Relaxed surfaces of Al2O3 (P61)

Miller indices refer to the conventional cell with roughly a = 5.4 Å, c = 13.6 Å. A slab's termination, or an adsorbate's site, needn't be the most stable one. Unless it was free, the lattice is the bulk crystal's, which may come from another functional.

A (10-11) slab (36 Al and 54 O atoms), relaxed in r2SCAN with the first 32 atoms held:
90
Lattice="5.5229 0 0 2.7614 14.4724 0 0 0 27.276" pbc="T T F"
O 4.151 10.444 11.288
O 6.463 6.021 11.474
O 7.344 13.062 12.031
Al 3.499 3.501 12.067
O 1.761 3.356 12.194
O 4.702 8.192 12.162
Al 6.433 7.776 12.308
Al 4.613 0.481 12.475
O 0.821 0.715 12.849
O 4.463 2.302 12.881
Al 1.567 5.155 12.906
Al 4.866 9.973 12.922
O 3.395 4.988 13.092
O 6.583 9.452 13.126
Al 0.657 2.582 13.365
O 5.13 11.728 13.515
Al 6.621 12.626 13.562
O 1.453 6.824 13.743
O 6.26 14.378 13.829
O 5.916 4.323 13.997
Al 1.835 0.335 14.221
O 3.762 9.848 14.321
Al 4.425 5.054 14.52
Al 2.024 9.881 14.511
O 7.65 11.683 14.637
O 1.371 1.93 14.937
Al 3.955 11.697 14.887
O 4.07 13.524 15.273
O 4.785 6.59 15.405
Al 6.449 7.17 15.366
O 6.913 8.863 15.802
O 3.702 4.44 15.988
O 3.811 7.796 6.901
O 1.865 0.278 7.449
O 4.502 4.875 7.54
O 7.412 10.034 7.559
Al 6.152 4.984 7.838
Al 3.436 9.26 7.768
O 1.751 3.718 7.949
Al 2.006 1.868 8.056
Al 4.246 6.835 8.268
O 3.688 2.298 8.352
O 3.958 10.911 8.57
Al 2.197 11.385 8.579
Al 3.432 4.107 8.75
O 6.056 6.499 8.664
O 7.885 13.198 8.902
Al 3.873 14.121 8.876
O 3.019 5.822 9.265
O 4.061 8.342 9.272
O 0.802 1.46 9.366
Al 4.677 1.912 9.76
Al 1.668 6.656 10.026
Al 4.873 11.381 9.976
O 6.618 11.368 9.964
O 4.928 13.194 9.973
O 4.134 3.544 10.391
Al 6.739 13.251 10.364
O 4.087 0.612 10.731
O 2.002 8.17 10.897
Al 3.664 8.764 10.891
O 4.605 11.459 16.515
Al 0.768 1.881 16.62
O 4.547 1.807 16.691
O 1.935 6.608 16.688
Al 3.679 6.197 16.821
Al 4.668 13.386 17.019
O 1.811 0.738 17.363
Al 4.321 3.529 17.409
Al 2.144 8.421 17.417
O 6.37 13.528 17.445
O 6.148 3.441 17.625
O 3.845 7.85 17.647
O 2.332 10.185 17.779
Al 3.54 0.925 17.961
Al 3.774 11.115 18.02
O 4.109 5.232 18.287
O 3.538 12.828 18.322
O 3.144 2.757 18.503
Al 1.81 3.756 18.836
O 6.566 8.417 18.854
Al 7.414 13.266 18.922
Al 6.571 10.337 19.017
Al 4.805 8.31 19.077
O 4.785 10.115 19.064
O 4.461 0.453 19.357
Al 3.391 5.905 19.748
O 6.98 11.797 19.75
O 1.964 5.001 19.973
O 4.135 7.3 20.302

A (11-20) slab (48 Al and 72 O atoms), relaxed in r2SCAN:
120
Lattice="9.5659 0 0 0 13.6592 0 0 0 24.1798" pbc="T T F"
O 3.61 3.413 6.652
O 3.372 0.09 7.314
Al 3.598 1.817 7.343
O 9.371 4.289 7.378
O 6.354 4.754 7.441
O 0.211 9.466 7.369
O 6.829 13.511 7.494
O 5.743 8.195 7.602
Al 4.694 4.083 7.834
O 4.282 5.945 7.787
Al 6.011 6.524 7.791
Al 3.012 7.034 7.827
O 0.386 12.902 7.777
Al 0.43 2.805 7.858
O 3.139 8.751 8.045
Al 0.03 11.085 7.959
O 1.844 1.881 8.071
Al 6.401 11.994 8.056
Al 1.916 0.06 8.244
Al 7.948 4.75 8.229
O 8.74 1.717 8.366
O 5.005 2.287 8.374
Al 8.356 13.584 8.365
O 1.468 6.912 8.485
Al 4.787 9.258 8.528
O 7.981 11.469 8.52
Al 1.36 8.961 8.578
O 5.103 11.018 8.623
O 7.534 6.456 8.736
O 1.461 10.755 9.021
O 8.077 3.906 9.778
O 4.385 4.211 9.815
O 2.096 13.307 9.985
Al 8.158 2.05 10.054
Al 4.992 2.529 10.083
O 8.071 0.151 10.159
O 1.458 4.653 10.216
Al 1.238 6.613 10.249
O 1.012 8.451 10.318
O 4.918 9.214 10.292
Al 7.756 7.019 10.375
Al 4.925 11.087 10.544
Al 1.736 11.62 10.47
O 5.254 12.946 10.556
O 6.492 1.946 10.827
O 7.884 8.771 10.77
Al 9.406 4.331 10.93
Al 3.085 4.722 10.89
O 9.187 6.178 10.882
O 3.804 1.613 10.986
O 9.531 2.42 11.126
Al 3.565 13.439 11.081
Al 6.64 0.177 11.171
O 3.328 11.505 11.18
O 2.74 6.471 11.319
Al 9.456 9.338 11.316
O 6.314 6.935 11.354
O 0.371 11.075 11.44
Al 6.197 8.858 11.494
O 6.188 10.704 11.787
O 3.378 3.874 12.393
Al 3.369 2.029 12.686
O 9.195 4.246 12.74
O 3.252 0.105 12.826
Al 0.11 2.509 12.864
O 6.826 13.301 12.861
O 6.237 4.675 13
Al 2.926 7.006 13.009
Al 6.001 6.61 13.098
O 0.035 9.25 13.054
O 5.762 8.442 13.194
Al 0.16 11.16 13.25
Al 6.481 11.552 13.29
O 0.379 13.008 13.298
O 1.682 1.942 13.41
O 3.073 8.776 13.353
Al 4.641 4.257 13.636
O 4.312 6.116 13.624
Al 7.83 4.79 13.71
Al 1.809 0.19 13.805
O 8.554 1.621 13.862
O 4.648 2.384 13.887
Al 8.328 13.442 13.931
O 1.494 6.98 14.021
O 8.108 11.482 13.964
Al 1.408 8.88 14.126
Al 4.574 9.358 14.097
O 7.47 6.477 14.195
O 1.489 10.735 14.402
O 5.18 11.041 14.365
O 8.105 3.925 15.159
O 2.032 13.286 15.444
Al 8.205 2.132 15.602
O 4.463 4.189 15.556
O 8.098 0.082 15.694
Al 4.778 2.429 15.652
O 1.585 4.639 15.66
Al 1.21 6.755 15.815
O 0.826 8.547 15.813
O 4.561 9.116 15.806
Al 7.649 6.89 15.935
Al 1.618 11.58 15.951
O 6.427 1.921 16.135
Al 3.165 5.164 16.123
O 7.721 8.71 16.109
Al 9.536 4.255 16.221
Al 9.136 9.634 16.322
Al 4.872 10.913 16.345
Al 6.554 0.204 16.353
O 9.18 6.072 16.403
O 5.284 12.775 16.393
Al 3.554 13.354 16.389
O 3.822 1.366 16.578
O 2.737 6.682 16.685
O 3.212 11.584 16.739
O 9.354 2.637 16.811
Al 5.968 8.647 16.837
O 0.195 11.119 16.802
O 6.194 6.919 16.866
O 5.956 10.243 17.528

A (10-10) slab (36 Al and 54 O atoms), relaxed in r2SCAN:
90
Lattice="5.5229 0 0 0 13.6592 0 0 0 27.5475" pbc="T T F"
O 4.025 4.294 6.978
O 1.938 11.749 7.213
O 3.935 9.462 7.358
O 2.401 1.502 7.489
O 1.864 6.555 7.48
Al 3.337 5.72 7.577
Al 3.499 11.119 7.672
Al 2.206 13.372 7.723
Al 3.503 2.892 7.819
O 3.961 12.945 7.916
O 2.004 3.687 8.607
O 4.871 2.008 8.663
Al 1.209 2.015 8.845
O 4.481 6.508 8.791
Al 0.791 6.843 8.786
O 1.029 0.148 9.005
Al 4.371 9.061 8.976
Al 4.812 0.215 9.1
O 0.523 8.542 9.411
O 4.168 10.782 9.407
O 1.699 6.042 10.102
O 3.192 8.34 10.198
Al 1.964 4.201 10.332
Al 3.435 6.525 10.406
O 1.763 2.302 10.553
O 3.676 4.607 10.622
Al 1.679 9.187 10.614
O 4.121 13.343 10.658
Al 3.63 11.606 10.803
O 1.984 10.966 10.959
O 0.806 4.185 11.814
Al 4.678 4.745 12.044
Al 1.079 2.437 12.138
O 4.169 6.497 12.105
O 0.99 9.126 12.226
O 4.672 11.458 12.203
O 5.119 1.572 12.384
Al 0.882 11.077 12.429
Al 4.855 13.389 12.351
O 1.054 12.943 12.698
O 4.115 3.849 13.437
O 2.12 1.901 13.452
O 3.745 0.043 13.719
Al 3.941 1.99 13.672
Al 3.511 6.979 13.676
O 1.778 6.873 13.829
Al 2.012 0.149 13.871
Al 1.581 8.82 13.876
O 3.402 8.731 14.096
O 1.408 10.679 14.111
O 4.469 6.113 14.85
Al 4.641 4.247 15.119
Al 0.668 6.559 15.197
O 0.404 8.402 15.164
O 4.533 2.296 15.321
O 0.851 4.629 15.344
Al 4.444 9.266 15.41
O 1.354 13.327 15.442
Al 0.844 11.575 15.504
O 4.717 11.015 15.734
O 3.539 4.137 16.589
Al 1.893 4.776 16.745
Al 3.844 2.357 16.934
O 1.402 6.513 16.889
O 1.847 11.436 16.925
O 3.76 9.132 16.995
Al 2.088 13.355 17.141
Al 3.559 11.031 17.215
O 2.331 1.51 17.35
O 3.824 12.871 17.446
O 5 1.712 18.137
O 1.355 3.953 18.14
Al 0.711 7.045 18.448
O 4.494 6.977 18.543
Al 1.152 2.231 18.572
Al 4.314 8.844 18.703
Al 4.732 0.013 18.762
O 1.042 13.338 18.757
O 0.652 8.838 18.884
O 3.519 10.516 18.941
O 1.562 6.115 19.631
Al 2.02 9.721 19.729
Al 3.317 6.542 19.824
Al 2.024 4.289 19.875
Al 2.186 12.55 19.971
O 3.122 8.332 20.059
O 3.659 13.385 20.068
O 1.588 2.632 20.19
O 3.585 4.919 20.335
O 1.498 11.124 20.57

A (20-21) slab (60 Al and 90 O atoms), relaxed in r2SCAN with the first 61 atoms held:
150
Lattice="5.5229 0 0 2.7614 27.7339 0 0 0 27.2305" pbc="T T F"
Al 3.672 10.369 11.213
Al 2.104 12.636 11.462
Al 4.425 22.322 11.484
O 3.499 17.13 11.639
Al 0.737 6.111 11.671
O 3.821 12.155 11.748
Al 3.859 15.358 11.661
O 4.523 5.989 11.82
O 2.368 14.464 11.761
Al 1.835 17.617 11.956
Al 6.449 24.548 11.974
O 4.785 23.982 12.106
O 6.913 26.289 12.128
Al 4.329 7.88 12.23
O 1.821 1.259 12.436
O 6.157 7.745 12.44
O 6.894 19.308 12.403
Al 1.851 3.199 12.565
O 1.702 5.06 12.67
O 4.214 9.663 12.784
O 3.583 3.49 12.896
O 6.523 12.74 12.862
O 4.889 14.603 12.876
Al 4.786 12.804 13.044
O 3.702 21.955 13.032
Al 3.419 5.416 13.102
Al 6.717 14.657 13.119
O 6.831 16.523 13.204
O 3.154 7.236 13.441
O 7.463 24.21 13.357
Al 3.672 23.823 13.569
Al 1.664 8.043 13.839
Al 7.627 26.091 13.817
Al 1.098 1.078 14.017
O 0.737 2.851 13.995
Al 6.26 19.566 14.027
O 5.13 0.185 14.117
O 3.821 25.61 14.104
O 4.523 19.444 14.176
Al 4.596 3.338 14.312
Al 3.688 10.268 14.329
O 2.024 9.703 14.462
O 4.151 12.01 14.484
Al 4.329 21.334 14.585
O 4.133 5.028 14.759
O 1.821 14.714 14.791
O 6.157 21.2 14.796
Al 1.851 16.653 14.921
O 7.224 18.515 15.025
O 4.214 23.117 15.14
O 2.127 0.323 15.231
O 6.523 26.195 15.218
O 3.583 16.944 15.252
O 0.94 7.676 15.388
Al 4.786 26.259 15.399
Al 3.955 0.378 15.475
Al 3.419 18.87 15.458
O 4.07 2.243 15.559
O 4.702 9.93 15.713
O 3.154 20.691 15.797
Al 6.433 9.544 15.924
O 1.864 6.797 7.142
Al 3.548 6.833 7.35
O 4.708 2.097 7.635
O 4.64 5.566 7.572
O 3.542 8.473 7.878
Al 4.885 3.753 7.989
Al 1.738 8.631 7.995
O 1.232 10.206 8.052
O 1.053 4.238 8.198
O 6.579 22.952 8.209
Al 0.764 6.052 8.38
O 4.681 25.279 8.487
O 5.905 7.763 8.787
Al 6.221 24.53 8.822
Al 3.927 1.72 9.138
Al 4.646 8.906 9.245
O 2.388 0.87 9.314
O 3.67 3.592 9.34
O 7.217 20.233 9.332
Al 4.99 26.758 9.291
O 6.751 26.314 9.351
Al 6.52 11.146 9.557
Al 3.35 20.324 9.606
Al 2.028 4.095 9.676
Al 7.008 22.208 9.715
O 4.839 10.509 9.824
O 1.355 12.753 9.891
O 4.49 19.136 9.931
O 1.463 5.768 10.056
O 4.685 15.614 10.127
O 3.304 21.967 10.158
Al 4.743 17.288 10.324
O 4.961 1.023 10.398
O 6.865 23.901 10.445
O 6.419 17.829 10.503
O 3.783 8.366 10.637
Al 6.166 19.636 10.683
O 3.894 26.966 10.672
Al 7.669 26.962 10.677
Al 1.247 1.141 10.754
O 1.365 3.005 10.822
O 1.978 10.483 10.898
O 5.806 21.429 10.911
Al 4.891 11.853 16.138
O 5.082 13.639 16.227
Al 6.497 14.63 16.319
O 6.24 16.358 16.318
Al 7.14 21.304 16.278
Al 3.549 5.301 16.416
O 6.572 11.283 16.539
O 1.811 5.193 16.569
Al 3.544 23.692 16.612
Al 4.572 16.908 16.776
O 7.405 23.224 16.762
O 4.082 25.443 16.825
Al 1.569 7.035 16.938
O 4.271 18.584 16.978
O 4.595 0.389 17.122
O 3.403 6.998 17.132
Al 4.66 2.443 17.278
O 4.577 4.268 17.347
Al 3.769 14.016 17.373
O 1.29 8.815 17.545
O 1.988 13.789 17.506
O 3.782 12.075 17.557
O 0.822 2.567 17.737
Al 2.034 12.028 17.824
O 4.141 15.585 17.838
O 6.391 21.194 17.835
Al 0.759 4.597 17.942
O 5.889 6.443 18.138
Al 6.22 22.847 18.068
O 4.533 23.404 18.063
Al 4.61 7.577 18.228
Al 4.834 25.154 18.472
Al 3.732 0.366 18.611
O 5.187 26.938 18.65
O 3.507 2.08 18.653
Al 6.12 9.819 18.832
O 6.464 24.447 19.101
Al 1.863 2.606 19.198
O 4.696 8.952 19.204
O 1.404 11.229 19.221
O 1.623 4.283 19.422
Al 7.61 25.509 19.703
Al 3.867 27.432 19.747
O 7.579 27.237 19.751
O 3.768 25.467 19.933
O 1.546 1.222 20.253
